Relaxed surfaces of Nb3Se8Br4 (P2/m)

Miller indices refer to the conventional cell with roughly a = 6.7 Å, b = 18.2 Å, c = 7.1 Å, beta = 111.9°. A slab's termination, or an adsorbate's site, needn't be the most stable one. Unless it was free, the lattice is the bulk crystal's, which may come from another functional.

A (010) slab (8 Br, 6 Nb and 16 Se atoms), relaxed in r2SCAN+rVV10 with the first 12 atoms held:
30
Lattice="6.6062 0 0 -2.7177 6.6092 0 0 0 32.0342" pbc="T T F"
Br 4.521 1.512 13.268
Br -0.632 5.097 13.268
Nb 0 0 14.236
Se 0.013 2.186 15.658
Se 3.875 4.423 15.658
Se 1.96 0.936 15.766
Se 1.929 5.673 15.766
Nb 0 0 17.194
Se 4.998 1.334 18.956
Se 0.628 1.936 18.956
Se 3.261 4.673 18.956
Se -1.11 5.275 18.956
Br 1.718 1.086 6.872
Br 2.171 5.523 6.872
Nb 3.303 0 8.425
Se 5.28 0.927 9.817
Se 3.353 2.193 9.845
Se 0.535 4.416 9.845
Se -1.392 5.682 9.817
Nb 3.303 0 11.32
Br 1.228 1.523 12.292
Br 2.66 5.086 12.292
Nb 0 0 20.71
Se 1.954 0.98 22.157
Se 1.935 5.629 22.157
Se -0.037 2.203 22.264
Se 3.926 4.407 22.264
Nb 0 0 23.616
Br 4.961 1.004 25.157
Br -1.072 5.605 25.157

A (11-1) slab (24 Br, 18 Nb and 48 Se atoms), relaxed in r2SCAN+rVV10:
90
Lattice="7.6682 0 0 -3.3499 19.099 0 0 0 30.169" pbc="T T F"
Br 3.193 13.292 6.601
Se -1.657 16.243 7.538
Br 4.834 6.682 7.59
Se 0.318 0.643 7.668
Se 2.443 16.429 7.723
Br -1.392 12.765 8.012
Se 4.272 9.964 8.376
Se 0.088 9.83 8.467
Nb 4.225 14.61 8.491
Br 0.333 6.309 8.9
Se 2.013 0.17 9.164
Nb 4.317 17.482 9.189
Nb 5.945 8.15 9.331
Se 5.933 3.523 9.377
Se 1.943 3.561 9.52
Se -1.473 15.787 9.82
Se 2.412 15.732 9.937
Nb 0.049 1.77 10.135
Nb -1.68 10.986 10.062
Se 2.376 19.067 10.132
Br 3.994 12.879 10.46
Se 3.995 9.317 10.564
Se 0.199 9.287 10.702
Nb 0.064 4.583 11.011
Br 0.233 12.781 10.967
Br 5.7 6.491 11.367
Se 5.826 2.926 11.61
Se 1.874 2.768 11.691
Se 4.058 18.628 11.664
Br 1.992 6.344 11.908
Br -1.915 11.074 12.801
Se -1.805 14.703 12.983
Se 1.897 14.554 13.114
Se 0.354 17.99 13.112
Br 1.937 10.955 13.386
Nb -0.012 12.885 13.702
Br -0.199 4.679 13.751
Se -0.068 8.22 13.86
Se 3.629 8.179 14.145
Br 3.634 4.524 14.329
Nb 1.694 6.46 14.638
Nb -0.011 15.712 14.576
Se 1.991 17.517 14.678
Se 1.587 1.726 14.816
Se 5.265 1.779 15.009
Se -1.915 13.925 15.16
Se 1.763 13.979 15.353
Nb 1.656 9.244 15.531
Se -1.991 17.287 15.491
Nb 0.011 19.091 15.593
Br -0.284 11.18 15.84
Se -0.279 7.525 16.024
Se 3.418 7.484 16.309
Br 3.549 11.025 16.418
Nb 3.362 2.819 16.467
Br 1.413 4.749 16.783
Se 1.453 1.151 17.055
Se -0.354 16.813 17.057
Se 5.154 1.002 17.186
Br 5.265 4.63 17.368
Br 1.358 9.36 18.261
Se 1.476 12.936 18.478
Se 3.611 16.175 18.506
Se 5.192 12.778 18.559
Br 5.318 9.213 18.802
Br 3.117 2.923 19.202
Nb 3.286 11.121 19.158
Se 3.15 6.417 19.467
Se -0.645 6.387 19.605
Br 7.024 2.826 19.709
Nb 3.3 13.934 20.034
Se -2.376 15.737 20.037
Nb 5.03 4.718 20.107
Se -2.412 19.071 20.232
Se 1.473 19.016 20.349
Se 1.407 12.143 20.649
Nb 5.073 7.555 20.839
Se 5.085 12.182 20.793
Se 1.337 15.534 21.005
Nb 3.352 17.322 20.98
Br 3.017 9.395 21.27
Nb 6.793 1.094 21.678
Se 3.262 5.874 21.702
Se -0.922 5.74 21.793
Br 4.742 2.939 22.157
Se -2.443 18.374 22.446
Se 3.032 15.061 22.501
Br -1.484 9.023 22.579
Se 1.657 18.56 22.631
Br 0.157 2.412 23.568

A (001) slab (16 Br, 12 Nb and 32 Se atoms), relaxed in r2SCAN+rVV10:
60
Lattice="6.6062 0 0 0 18.2306 0 0 0 25.762" pbc="T T F"
Se 6.582 3.308 7.384
Se 3.21 9.115 7.381
Se 6.582 14.923 7.384
Se 5.996 0 7.628
Br 2.07 5.681 8.045
Br 5.356 6.667 8.029
Br 5.356 11.564 8.029
Br 2.07 12.549 8.045
Se 1.626 0 8.218
Se 4.642 3.179 8.636
Se 4.642 15.051 8.636
Se 1.325 9.115 8.669
Nb 0.007 1.761 9.561
Nb 6.593 4.719 9.568
Nb 3.291 7.647 9.564
Nb 3.291 10.584 9.564
Nb 6.593 13.512 9.568
Nb 0.007 16.47 9.561
Se 1.952 3.201 10.51
Se 5.26 9.115 10.458
Se 1.952 15.03 10.51
Se 5.01 0 10.9
Br 4.512 5.691 11.08
Br 1.222 6.666 11.095
Br 1.222 11.565 11.095
Br 4.512 12.539 11.08
Se 0.641 0 11.494
Se 0.001 3.294 11.753
Se 3.378 9.115 11.751
Se 0.001 14.937 11.753
Se 3.887 3.294 14.009
Se 0.51 9.115 14.011
Se 3.887 14.937 14.009
Se 3.247 0 14.267
Br 5.983 5.691 14.682
Br 2.666 6.666 14.667
Br 2.666 11.565 14.667
Br 5.983 12.539 14.682
Se 5.485 0 14.862
Se 1.936 3.201 15.252
Se 5.234 9.115 15.304
Se 1.936 15.03 15.252
Nb 3.881 1.761 16.201
Nb 3.902 4.719 16.194
Nb 0.597 7.647 16.198
Nb 0.597 10.584 16.198
Nb 3.902 13.512 16.194
Nb 3.881 16.47 16.201
Se 5.853 3.179 17.126
Se 2.564 9.115 17.093
Se 5.853 15.051 17.126
Se 2.263 0 17.544
Br 1.819 5.681 17.717
Br 5.138 6.667 17.733
Br 5.138 11.564 17.733
Br 1.819 12.549 17.717
Se 4.499 0 18.134
Se 3.913 3.308 18.378
Se 0.679 9.115 18.381
Se 3.913 14.923 18.378

A (011) slab (16 Br, 12 Nb and 32 Se atoms), relaxed in r2SCAN+rVV10 with the first 26 atoms held:
60
Lattice="6.6062 0 0 -2.7177 19.3916 0 0 0 29.7343" pbc="T T F"
Se 0.499 10.077 11.802
Nb 3.888 14.954 12.359
Se -0.758 16.712 12.718
Se -1.383 10.518 13.017
Br 2.657 7.997 13.254
Nb 0.585 12.203 13.357
Br -0.632 7.085 13.603
Se 3.875 4.609 13.785
Se 3.901 17.036 13.93
Br 1.803 14.56 14.111
Nb 0.585 9.441 14.358
Br -1.486 13.648 14.46
Se 2.554 11.127 14.697
Se 1.929 4.933 14.997
Se 3.261 1.593 15.144
Nb 3.888 6.69 15.355
Se 5.496 1.798 15.71
Se 0.671 11.567 15.913
Se 1.158 17.798 16.033
Br 5.12 9.039 16.131
Nb 3.888 3.909 16.364
Br 1.803 8.116 16.447
Se -0.758 5.571 16.757
Se -0.789 18.326 17.171
Nb 3.888 0.596 17.564
Se 3.901 6.099 17.895
Se -0.048 2.517 7.676
Br 1.376 5.782 7.977
Se 4.566 2.689 8.88
Se 3.282 18.787 8.95
Nb -0.171 4.459 9.381
Se -1.094 19.005 9.524
Se 3.886 15.555 9.823
Br 4.703 6.144 9.924
Nb -0.037 1.684 10.236
Se 1.865 3.436 10.687
Se 1.939 16.083 10.953
Br -0.638 13.533 11.259
Nb 3.898 17.743 11.355
Br 2.649 12.602 11.578
Se -0.111 3.818 11.874
Se 4.992 0.417 12.06
Se 0.623 0.645 12.614
Br 3.259 15.775 17.467
Br -0.04 14.854 17.785
Se 4.397 12.385 17.872
Se 2.276 2.708 18.228
Nb 1.178 17.202 18.569
Se 4.512 2.91 18.781
Se 3.13 18.959 18.93
Se 2.525 12.682 19.182
Nb 4.485 14.438 19.527
Br -0.282 10.003 19.701
Se 1.185 19.274 20.141
Br -0.9 16.788 20.33
Nb 4.607 11.668 20.358
Br 2.422 15.865 20.657
Se -0.137 13.364 20.914
Br 3.162 10.283 21.815
Se 4.486 13.664 22.053

A (110) slab (24 Br, 18 Nb and 48 Se atoms), relaxed in r2SCAN+rVV10:
90
Lattice="7.1461 0 0 2.5124 19.2272 0 0 0 32.5483" pbc="T T F"
Br 3.225 13.748 6.967
Se 9.358 16.936 7.486
Br 1.7 6.951 7.927
Se 8.427 10.292 8.404
Se 7.475 16.458 8.755
Nb 2.293 14.803 9.063
Se 5.554 0.473 9.341
Se 7.12 3.757 9.468
Se 6.426 9.966 9.487
Se 1.8 0.304 9.582
Br 7.361 13.373 9.839
Nb 1.122 8.225 10.037
Nb 2.427 17.597 9.993
Br 3.41 12.441 10.068
Se 4.436 15.829 10.11
Se 5.198 3.465 10.725
Br 6.159 6.886 10.88
Nb 8.395 11.015 10.913
Nb 7.168 1.71 11.086
Br 2.221 5.888 11.103
Se 3.25 9.29 11.117
Se 7.795 19.01 11.531
Se 2.645 15.548 11.583
Se 4.055 18.802 11.758
Nb 7.2 4.505 12.01
Se 2.068 2.875 12.353
Se 1.46 8.972 12.529
Br 6.202 11.467 12.497
Br 2.165 12.341 13.174
Se 7.001 14.941 13.186
Se 7.322 2.38 13.59
Br 4.994 4.967 13.582
Se 5.839 8.341 14.215
Br 0.97 5.803 14.273
Se 5.111 14.427 14.42
Nb 7.127 12.804 14.76
Se 5.602 17.717 15.028
Se 4.541 1.778 15.247
Se 8.992 17.589 15.346
Se 3.911 7.952 15.375
Br 4.936 11.449 15.717
Nb 7.135 15.612 15.702
Nb 5.9 6.281 15.821
Br 8.082 10.418 15.777
Se 1.994 13.878 16.017
Se 2.64 1.466 16.531
Nb 5.879 9.063 16.727
Br 6.844 3.895 16.832
Br 3.698 4.926 16.772
Nb 7.158 18.96 16.846
Se 7.869 7.392 17.174
Se 5.301 16.982 17.202
Se 7.239 13.566 17.302
Se 8.69 16.854 17.52
Nb 4.653 2.541 17.788
Se 6.669 0.917 18.129
Se 5.94 7.003 18.333
Br 3.664 9.541 18.275
Br 6.786 10.377 18.967
Se 4.457 12.965 18.958
Se 4.778 0.403 19.362
Br 2.469 3.003 19.375
Se 3.174 6.372 20.02
Br 5.578 3.877 20.051
Se 2.566 12.469 20.196
Nb 4.58 10.839 20.538
Se 3.092 15.769 20.79
Se 6.497 15.562 21.017
Se 4.501 19.023 20.965
Se 1.383 6.054 21.431
Br 2.413 9.456 21.445
Nb 4.612 13.635 21.462
Nb 3.385 4.329 21.635
Br 5.62 8.458 21.668
Se 6.582 11.879 21.823
Se 2.71 18.742 22.438
Br 1.224 2.904 22.48
Nb 3.512 7.119 22.511
Nb 4.719 16.975 22.555
Br 4.419 1.972 22.709
Se 2.834 15.04 22.967
Se 5.354 5.378 23.062
Se 4.66 11.587 23.081
Se 6.225 14.871 23.207
Nb 2.341 0.541 23.485
Se 6.818 18.113 23.793
Se 3.353 5.052 24.144
Br 2.934 8.393 24.621
Se 4.935 17.635 25.063
Br 1.409 1.596 25.581

A (120) slab (24 Br, 18 Nb and 48 Se atoms), relaxed in r2SCAN+rVV10 with the first 51 atoms held:
90
Lattice="7.1461 0 0 5.0247 21.947 0 0 0 34.232" pbc="T T F"
Se 5.129 3.21 12.817
Se 9.538 17.103 13.179
Nb 8.402 8.052 13.401
Se 6.413 9.78 13.462
Br 2.192 5.479 13.724
Br 6.2 6.494 13.963
Nb 9.658 14.624 14.129
Se 2.017 2.27 14.219
Se 7.642 16.275 14.22
Nb 7.146 3.921 14.31
Br 3.459 12.051 14.476
Br 7.466 13.067 14.714
Se 3.246 8.765 14.976
Nb 8.402 10.493 15.037
Se 7.267 1.443 15.259
Se 4.529 15.336 15.621
Se 8.107 19.278 15.663
Nb 9.658 17.082 15.776
Se 11.504 19.091 15.943
Br 4.954 3.971 15.973
Se 8.48 8.07 16.014
Se 4.513 0.455 16.732
Br 6.2 10.566 16.692
Br 8.093 4.578 16.822
Se 9.779 14.688 16.782
Se 5.812 7.074 17.5
Br 9.338 11.172 17.54
Se 7.813 18 17.571
Nb 9.658 20.009 17.737
Se 11.21 17.812 17.85
Se 7.642 21.755 17.893
Se 7.025 13.701 18.254
Nb 5.89 4.65 18.476
Se 3.9 6.378 18.538
Br 6.826 2.077 18.799
Br 3.687 3.092 19.038
Nb 7.146 11.223 19.204
Se 5.129 12.873 19.295
Se 11.675 20.816 19.294
Nb 4.634 0.519 19.385
Br 8.093 8.649 19.551
Br 4.954 9.665 19.789
Se 7.879 5.364 20.051
Nb 5.89 7.091 20.112
Se 9.779 19.988 20.334
Se 9.163 11.934 20.696
Se 5.594 15.877 20.738
Nb 7.146 13.68 20.851
Br 2.442 0.569 21.048
Se 8.991 15.689 21.018
Se 5.968 4.668 21.089
Br 6.72 17.659 7.189
Se 4.86 20.57 8.115
Br 10.759 16.159 8.871
Nb 5.096 18.126 9.002
Se 10.145 19.632 9.165
Se 7.093 18.743 10.519
Se 5.584 0.687 10.637
Nb 5.022 20.464 10.727
Se 1.842 0.51 10.92
Br 2.687 7.715 11.331
Se 5.173 18.001 11.629
Se 7.035 3.855 11.667
Br 3.951 14.314 12.085
Se 8.331 10.485 12.417
Se 10.321 21.367 12.547
Nb 7.137 1.45 12.678
Se 6.553 21.178 12.819
Se 7.261 11.271 21.843
Se 6.938 18.978 21.775
Br 5.541 1.182 21.929
Br 4.426 7.414 22.163
Se 5.307 14.596 22.638
Se 3.273 3.724 22.707
Nb 7.16 16.595 22.802
Se 8.693 14.4 22.912
Se 5.141 18.321 23.118
Se 1.288 2.901 23.548
Nb 3.315 1.214 23.567
Br 9.377 20.608 23.956
Br 6.157 21.589 23.998
Se 9.221 17.369 24.364
Nb 7.282 19.064 24.4
Se 5.219 1.957 25.244
Nb 3.121 3.514 25.292
Se 7.293 16.598 25.399
Br 4.584 5.482 25.593
Se 3.297 1.099 26.203
Br 6.513 19.629 26.736
Br 1.323 3.996 26.928

A (120) slab (32 Br, 24 Nb and 64 Se atoms), relaxed in r2SCAN+rVV10 with the first 50 atoms held:
120
Lattice="7.1461 0 0 5.0247 21.947 0 0 0 39.3072" pbc="T T F"
Se 4.529 15.336 15.621
Se 8.107 19.278 15.663
Nb 9.658 17.082 15.776
Se 11.504 19.091 15.943
Br 4.954 3.971 15.973
Se 8.48 8.07 16.014
Se 4.513 0.455 16.732
Br 6.2 10.566 16.692
Br 8.093 4.578 16.822
Se 9.779 14.688 16.782
Se 5.812 7.074 17.5
Br 9.338 11.172 17.54
Se 7.813 18 17.571
Nb 9.658 20.009 17.737
Se 11.21 17.812 17.85
Se 7.642 21.755 17.893
Se 7.025 13.701 18.254
Nb 5.89 4.65 18.476
Se 3.9 6.378 18.538
Br 6.826 2.077 18.799
Br 3.687 3.092 19.038
Nb 7.146 11.223 19.204
Se 5.129 12.873 19.295
Se 11.675 20.816 19.294
Nb 4.634 0.519 19.385
Br 8.093 8.649 19.551
Br 4.954 9.665 19.789
Se 7.879 5.364 20.051
Nb 5.89 7.091 20.112
Se 9.779 19.988 20.334
Se 9.163 11.934 20.696
Se 5.594 15.877 20.738
Nb 7.146 13.68 20.851
Br 2.442 0.569 21.048
Se 8.991 15.689 21.018
Se 5.968 4.668 21.089
Br 3.687 7.164 21.767
Se 7.025 19.001 21.807
Br 5.58 1.176 21.897
Se 7.267 11.286 21.857
Se 3.3 3.672 22.575
Br 6.826 7.77 22.616
Se 5.301 14.598 22.646
Nb 7.146 16.607 22.813
Se 8.698 14.41 22.926
Se 5.129 18.353 22.968
Se 4.513 10.299 23.33
Nb 3.378 1.249 23.551
Se 1.388 2.976 23.613
Br 9.338 20.622 23.874
Br 6.839 17.656 7.244
Se 4.93 20.532 8.165
Br 3.736 16.101 8.88
Nb 5.188 18.088 9.041
Se 10.218 19.57 9.2
Se 7.159 18.717 10.584
Se 5.63 0.627 10.674
Nb 5.076 20.416 10.778
Se 1.884 0.471 10.993
Br 8.831 7.365 11.047
Se 7.077 3.802 11.681
Se 5.235 17.947 11.667
Br 3.893 14.266 12.116
Se 8.399 10.438 12.403
Se 10.354 21.314 12.588
Nb 7.161 1.409 12.727
Se 5.156 3.164 12.808
Se 6.582 21.14 12.891
Se 9.527 17.095 13.176
Nb 8.217 8.019 13.412
Se 6.394 9.872 13.374
Br 2.161 5.47 13.798
Br 6.099 6.495 13.821
Nb 9.625 14.625 14.174
Se 7.622 16.278 14.22
Se 2.022 2.246 14.277
Nb 7.143 3.891 14.324
Br 3.44 12.021 14.546
Br 7.466 13.079 14.531
Se 3.183 8.711 14.792
Nb 8.38 10.482 15.015
Se 7.266 1.438 15.32
Br 6.207 21.651 24.125
Nb 4.612 7.827 24.283
Se 2.605 9.492 24.359
Se 9.158 17.417 24.377
Nb 7.145 19.072 24.46
Br 5.56 5.23 24.823
Br 2.429 6.281 24.795
Se 5.387 1.948 25.114
Nb 3.407 3.685 25.151
Se 7.259 16.594 25.415
Se 6.61 8.487 25.804
Se 3.098 12.506 25.806
Nb 4.635 10.285 25.914
Se 6.51 12.27 26.008
Br 4.956 19.15 26.09
Se 3.468 1.283 26.174
Se 4.465 15.601 26.82
Se 4.678 7.893 26.934
Br 8.056 19.751 26.993
Br 1.961 4.05 27.214
Se 2.832 11.23 27.713
Se 0.757 0.353 27.77
Nb 4.703 13.215 27.835
Se 6.227 11.023 27.935
Se 9.827 14.935 28.176
Nb 5.831 19.787 28.622
Se 10.941 21.462 28.592
Br 6.898 17.245 29.016
Br 10.811 18.198 29.051
Se 6.779 13.998 29.368
Nb 4.824 15.679 29.444
Se 7.725 20.55 30.301
Nb 0.582 0.133 30.354
Se 4.872 13.211 30.43
Br 2.011 2.121 30.679
Se 5.814 19.668 31.259
Br 4.039 16.222 31.779
Br 5.911 0.576 31.98

A (22-1) slab (40 Br, 30 Nb and 80 Se atoms), relaxed in r2SCAN+rVV10 with the first 90 atoms held:
150
Lattice="13.2701 0 0 -0.5828 19.3818 0 0 0 35.1806" pbc="T T F"
Se 1.187 17.731 12.878
Nb 6.926 3.323 13.003
Se 7.699 7.935 13.171
Se 2.179 14.106 13.206
Br 1.633 10.508 13.26
Se 11.091 13.984 13.545
Br 8.249 11.431 13.58
Se 12.747 1.401 13.82
Nb 0 15.491 13.897
Nb 0.291 6.075 13.997
Se 11.286 17.302 14.068
Se 8.032 1.249 14.242
Br 1.905 3.867 14.347
Br 5.294 10.133 14.301
Se 2.477 7.493 14.395
Se 11.376 7.42 14.597
Br 11.948 11.047 14.644
Br 8.559 4.781 14.69
Se 5.821 13.665 14.749
Se 1.984 16.993 14.923
Nb 0.291 8.839 14.994
Nb 0 18.805 15.094
Se 1.106 13.512 15.171
Se 2.762 0.93 15.446
Br 5.604 3.483 15.412
Br 12.22 4.405 15.731
Se 11.674 0.807 15.785
Se 6.154 6.979 15.82
Nb 6.926 11.591 15.988
Se 8.113 16.614 15.973
Nb 0.583 2.206 16.098
Se 12.083 16.564 16.113
Se 1.355 6.818 16.266
Se 9.105 12.989 16.301
Br 8.559 9.391 16.355
Se 4.748 12.867 16.64
Br 1.905 10.314 16.674
Se 6.404 0.284 16.915
Nb 6.926 14.374 16.992
Nb 7.218 4.958 17.091
Se 4.943 16.185 17.163
Se 1.688 0.132 17.337
Br 8.832 2.75 17.442
Br 12.22 9.016 17.395
Se 9.403 6.376 17.489
Se 5.032 6.303 17.691
Br 5.604 9.93 17.739
Br 2.215 3.664 17.785
Se 12.747 12.548 17.844
Se 8.91 15.876 18.018
Nb 7.218 7.722 18.089
Nb 6.926 17.688 18.188
Se 8.032 12.395 18.266
Br 12.53 2.366 18.506
Se 9.105 19.194 18.541
Br 5.877 3.288 18.826
Se 13.081 5.862 18.915
Se 4.748 19.072 18.879
Nb 0.583 10.474 19.083
Se 1.77 15.497 19.068
Nb 7.509 1.089 19.193
Se 5.739 15.447 19.208
Se 8.282 5.701 19.361
Br 2.215 8.274 19.449
Se 2.762 11.872 19.396
Se 11.674 11.75 19.734
Br 8.832 9.197 19.769
Se -0.523 18.549 20.01
Nb 0.583 13.257 20.087
Nb 0.874 3.841 20.186
Se 11.869 15.068 20.258
Se 8.032 18.397 20.432
Br 2.488 1.633 20.537
Br 5.877 7.899 20.49
Se 3.06 5.259 20.584
Se 11.959 5.186 20.786
Br 12.53 8.813 20.833
Br 9.142 2.547 20.88
Se 6.404 11.431 20.938
Se 2.567 14.759 21.113
Nb 0.874 6.605 21.184
Nb 0.583 16.571 21.283
Se 1.688 11.278 21.36
Br 6.187 1.248 21.601
Se 2.762 18.077 21.636
Br 12.803 2.171 21.921
Se 6.737 4.745 22.009
Se 11.674 17.955 21.974
Nb 7.509 9.357 22.177
Se 12.666 14.33 22.302
Br 6.083 12.735 7.664
Se 5.174 15.865 8.643
Br 6.189 5.952 8.793
Se 5.623 9.212 9.596
Se 7.534 18.833 9.785
Nb 6.213 13.792 9.948
Se 8.423 15.161 9.978
Br 7.984 11.635 10.259
Se 4.098 15.131 10.563
Se 5.857 2.544 10.711
Br -0.242 11.612 10.689
Nb 6.34 16.602 10.847
Nb 6.475 7.15 11
Se 4.389 18.42 11.02
Se 8.7 8.514 11.173
Br 8.261 5.01 11.32
Se 4.366 8.595 11.42
Br 4.913 12.117 11.516
Br 0.786 5.369 11.612
Se 12.191 14.761 11.654
Se 8.363 18.094 11.811
Nb 6.603 9.94 11.902
Nb 6.95 0.549 11.995
Se 7.543 14.645 12.075
Se 9.119 2.065 12.37
Br 5.153 5.491 12.574
Se 4.765 1.925 12.657
Se 12.496 8.113 12.714
Nb -0.046 12.689 12.969
Se 5.191 17.71 13.069
Se 8.662 14.351 22.111
Nb 0.629 19.372 22.211
Se 1.939 4.566 22.467
Se 9.671 10.755 22.523
Br 9.283 7.189 22.606
Se 5.317 10.614 22.811
Se 6.31 17.416 23.105
Nb 7.486 12.131 23.186
Nb 7.833 2.739 23.279
Se 5.49 13.967 23.37
Se 1.662 17.3 23.526
Br 0.38 7.31 23.569
Br 9.522 0.562 23.665
Se 10.07 4.084 23.76
Br 6.175 7.67 23.86
Se 5.736 4.166 24.008
Nb 7.961 5.529 24.18
Se 9.464 13.641 24.161
Nb 7.513 15.459 24.333
Br 1.408 1.068 24.492
Se 8.578 10.135 24.469
Se 9.754 16.931 24.618
Br 6.451 1.045 24.922
Se 5.429 16.9 25.203
Nb 7.64 18.269 25.233
Se 6.319 13.229 25.396
Se 8.813 3.467 25.585
Br 8.247 6.727 26.387
Se 8.679 16.196 26.538
Br 7.77 19.327 27.517

A (121) slab (32 Br, 24 Nb and 64 Se atoms), relaxed in r2SCAN+rVV10 with the first 60 atoms held:
120
Lattice="11.4287 0 0 -0.6497 19.767 0 0 0 31.8168" pbc="T T F"
Se 4.782 19.041 12.105
Br 8.853 5.257 12.546
Nb 2.695 10.5 12.702
Br 0.12 11.425 13.035
Br 5.269 11.386 13.128
Nb 5.389 16.666 13.215
Se 1.254 2.35 13.3
Se 7.097 2.199 13.38
Se 10.371 2.209 13.355
Se 4.786 2.258 13.519
Se 3.306 18.352 13.75
Se 3.889 8.436 13.825
Se 1.605 8.423 13.857
Se 9.823 8.39 13.936
Se 7.54 8.377 13.967
Se 7.473 18.229 14.042
Se 6.643 14.556 14.273
Se 1.057 14.605 14.437
Se 4.332 14.615 14.413
Se 10.175 14.464 14.493
Nb 6.039 0.148 14.577
Br 6.159 5.428 14.664
Br -0.12 5.389 14.757
Nb 8.734 6.313 15.09
Br 2.576 11.557 15.246
Br 8.853 11.578 15.195
Nb 0 12.46 15.595
Se 10.821 17.564 15.628
Nb 6.039 2.877 15.721
Se 5.997 17.539 15.688
Br 3.463 3.78 16.069
Br 8.615 3.759 16.12
Nb 8.734 9.024 16.226
Br 6.159 9.948 16.559
Br -0.12 9.909 16.651
Nb 0 15.189 16.739
Se 7.293 0.873 16.823
Se 1.707 0.722 16.903
Se 4.982 0.732 16.879
Se 10.825 0.781 17.043
Se 9.928 6.96 17.349
Se 9.345 16.875 17.273
Se 7.645 6.947 17.38
Se 2.15 6.9 17.49
Se 4.434 6.914 17.459
Se 2.083 16.752 17.566
Se 1.254 13.079 17.796
Se 10.371 13.138 17.936
Se 4.786 12.987 18.016
Se 7.097 13.128 17.96
Nb 0 18.438 18.1
Br 0.77 3.951 18.188
Br 5.919 3.912 18.28
Nb 3.344 4.837 18.613
Br 3.463 10.102 18.719
Br 8.615 10.08 18.77
Nb 6.039 10.984 19.118
Nb 0.65 1.4 19.244
Se 0.607 16.063 19.211
Br 3.226 2.282 19.644
Se 0.429 17.588 7.438
Se 9.551 17.271 7.524
Br 9.331 13.724 8.011
Br 1.679 14.286 7.962
Se 10.769 0.67 8.634
Nb -0.425 15.432 8.627
Nb 10.77 18.096 9.766
Se 1.101 3.625 9.886
Se 10.219 3.727 9.98
Se 9.295 0.01 10.286
Se 1.548 9.882 10.413
Se 3.842 9.85 10.441
Br 4.637 6.62 10.496
Se 1.39 19.665 10.613
Se 9.788 15.938 10.905
Se 0.693 16.039 10.863
Se 6.441 16.09 10.904
Br 0.236 6.878 10.97
Se 4.124 15.949 10.953
Nb -0.025 1.598 11.074
Br 7.411 12.877 11.086
Br 2.906 13.026 11.541
Nb 2.664 7.811 11.579
Nb 5.358 13.964 12.091
Nb 0.007 4.341 12.193
Se -0.112 18.999 12.24
Br 2.541 5.234 12.663
Se 5.453 16.087 19.156
Br 9.524 2.317 19.564
Nb 3.371 7.521 19.733
Br 5.809 8.457 20.313
Nb 6.07 13.702 20.262
Se 7.041 19.001 20.339
Se 10.362 19.03 20.4
Se 1.247 19.167 20.354
Br 1.281 8.622 20.707
Se 4.735 19.045 20.711
Se 4.011 15.385 20.818
Se 8.114 5.355 20.888
Se 2.264 5.475 20.917
Se 4.553 5.461 20.874
Se 8.202 15.242 21.04
Se 10.406 5.536 21.066
Se 7.269 11.56 21.329
Se 4.961 11.667 21.441
Br 6.823 2.393 21.58
Nb 6.115 16.929 21.614
Br 0.493 2.467 21.821
Nb 9.32 3.348 22.101
Se 6.747 14.566 22.706
Nb 6.209 19.629 22.772
Br 9.281 0.803 23.235
Nb 9.039 5.986 23.232
Br 6.92 7.175 23.744
Se 5.089 17.513 23.929
Se 7.4 17.636 23.877
Br 10.679 7.678 23.981
Br 5.307 1.107 24.329
Se 8.094 3.872 24.379
Se 10.397 4.085 24.394
